Relaxed structures from a DFT study of Zr on Si's site next to a vacancy of Si in SiO2 (P3221)

They can include metastable forms, forms that only their symmetry keeps from distorting, and reference structures, such as a clean host or a free molecule. Many lattices were held, and may come from another functional. Learned potentials proposed many of the starting structures, and made any amorphous part.

A supercell with the defect (96 O, 46 Si and 1 Zr atoms), relaxed in r2SCAN:
143
Lattice="-12.2981 4.2602 0 -2.4596 -12.7805 0 7.3788 4.2602 10.8321" pbc="T T T"
Si -6.05 -1.937 0.004
Si -6.091 -10.486 0.051
Si -8.601 2.233 0.065
Si -3.467 -6.161 0.211
O -11.99 -6.115 0.584
O -7.073 -6.03 0.598
O -7.123 2.491 0.647
O -4.639 -10.22 0.704
O -9.577 -1.797 0.654
O -4.616 -1.652 0.669
O -12.033 2.482 0.684
O -9.518 -6.871 1.07
O -2.12 -5.879 1.063
O -12.02 -2.648 1.099
O -2.199 -2.427 1.124
O -2.175 -11.021 1.167
O -4.612 -6.722 1.212
O -7.064 -2.386 1.171
O -4.643 1.779 1.203
O -9.596 1.784 1.278
Si -10.965 -6.607 1.728
Si -3.623 -10.776 1.834
Si -6.1 -6.52 1.792
Si -8.539 -2.28 1.794
Si -3.646 -2.248 1.809
Si -6.121 1.981 1.806
Si -11.048 2.117 1.891
Si -1.017 -6.618 2.036
O -1.67 -8.07 2.408
O -11.499 -7.966 2.42
O -6.636 -7.91 2.419
O -8.912 -3.745 2.353
O -4.229 -3.621 2.428
O -6.689 0.59 2.39
O -1.704 0.591 2.404
O 0.621 -3.521 2.664
O -10.834 -5.496 2.881
O -6.113 -5.385 2.944
O -8.556 -1.169 2.993
O -3.538 -1.196 3.031
O 1.3 -1.03 3.036
O -6.049 3.077 2.988
O -3.549 -9.732 3.069
O -0.598 -5.864 3.386
Si -9.881 -4.355 3.501
Si -7.523 -8.579 3.596
Si -2.603 -8.544 3.634
Si -5.191 -4.231 3.587
Si -2.527 -0.09 3.612
Si -7.59 -0.007 3.593
Si -9.971 4.325 3.643
O 0.745 -3.489 4.101
O -10.791 -3.178 4.052
O -3.488 -7.314 4.196
O -6.129 -3.093 4.242
O -8.517 1.155 4.238
O -8.45 -7.48 4.314
O 1.438 1.249 4.263
O -3.397 0.99 4.418
O -1.448 -0.825 4.579
O -9.001 -4.956 4.707
O -0.603 -3.467 4.701
O -6.587 -0.567 4.723
O -4.061 3.54 4.674
O -4.285 -4.869 4.761
O -9.058 3.665 4.797
O -1.698 -9.082 4.867
Zr 0.858 -5.84 4.862
Si -8.531 -6.31 5.422
Si -3.706 -6.237 5.382
Si -6.179 -1.971 5.413
Si -3.552 2.225 5.446
Si -8.524 2.273 5.414
Si -0.995 -2.019 5.537
Si 1.327 2.319 5.473
O -9.706 -1.378 5.968
O -7.05 2.488 6.026
O -7.094 -6.042 6.085
O -4.71 -1.834 6.077
O -2.117 2.541 6.106
O 2.776 2.534 6.13
O -2.368 -5.836 6.169
O 0.324 -1.579 6.33
O 0.038 -6.646 6.428
O -4.687 -6.887 6.49
O -2.199 -2.537 6.466
O -7.268 -2.337 6.538
O 2.784 -2.475 6.596
O -4.591 1.801 6.606
O 0.333 1.762 6.621
O -7.078 6.014 6.598
Si -8.755 -1.983 7.118
Si -6.088 -6.591 7.216
Si -1.327 -6.452 7.234
Si -3.643 -2.308 7.187
Si -6.066 2.01 7.222
Si -1.131 1.983 7.255
Si 3.786 2.017 7.279
Si 1.392 -2.241 7.365
O -1.872 -7.84 7.848
O 3.045 -7.656 7.777
O 0.811 -3.676 7.839
O -1.657 0.563 7.818
O -4.112 -3.681 7.89
O -6.582 0.626 7.857
O 3.285 0.63 7.942
O -4.146 4.817 7.881
O -3.52 -1.175 8.33
O -5.966 -5.476 8.375
O -1.118 -5.4 8.445
O 3.703 -5.196 8.374
O -6.053 3.123 8.398
O 3.871 3.15 8.424
O -1.107 3.043 8.474
O 1.574 -1.244 8.614
Si 2.314 -8.417 8.993
Si -5.08 -4.304 9.029
Si -0.144 -4.26 9.021
Si -2.616 -0.015 8.989
Si -7.52 0.061 9.052
Si -5.1 4.246 9.054
Si -0.225 4.258 9.059
Si 2.441 0.004 9.173
O -1.056 -3.046 9.557
O -3.542 1.16 9.586
O -6.057 -3.193 9.659
O 1.437 1.13 9.749
O -6.009 5.431 9.663
O 1.354 -7.367 9.75
O 4.075 -2.978 9.841
O -1.201 5.324 9.781
O -6.585 -0.689 10.129
O 0.826 3.684 10.139
O 5.797 3.714 10.089
O -4.185 -4.913 10.23
O 0.759 -4.846 10.226
O -1.714 -0.606 10.196
O -4.198 3.617 10.241
O 3.422 -0.509 10.354
Si -6.093 -2.054 10.808
Si -1.148 -1.998 10.782
Si -3.65 2.208 10.818
Si 6.197 2.315 10.797
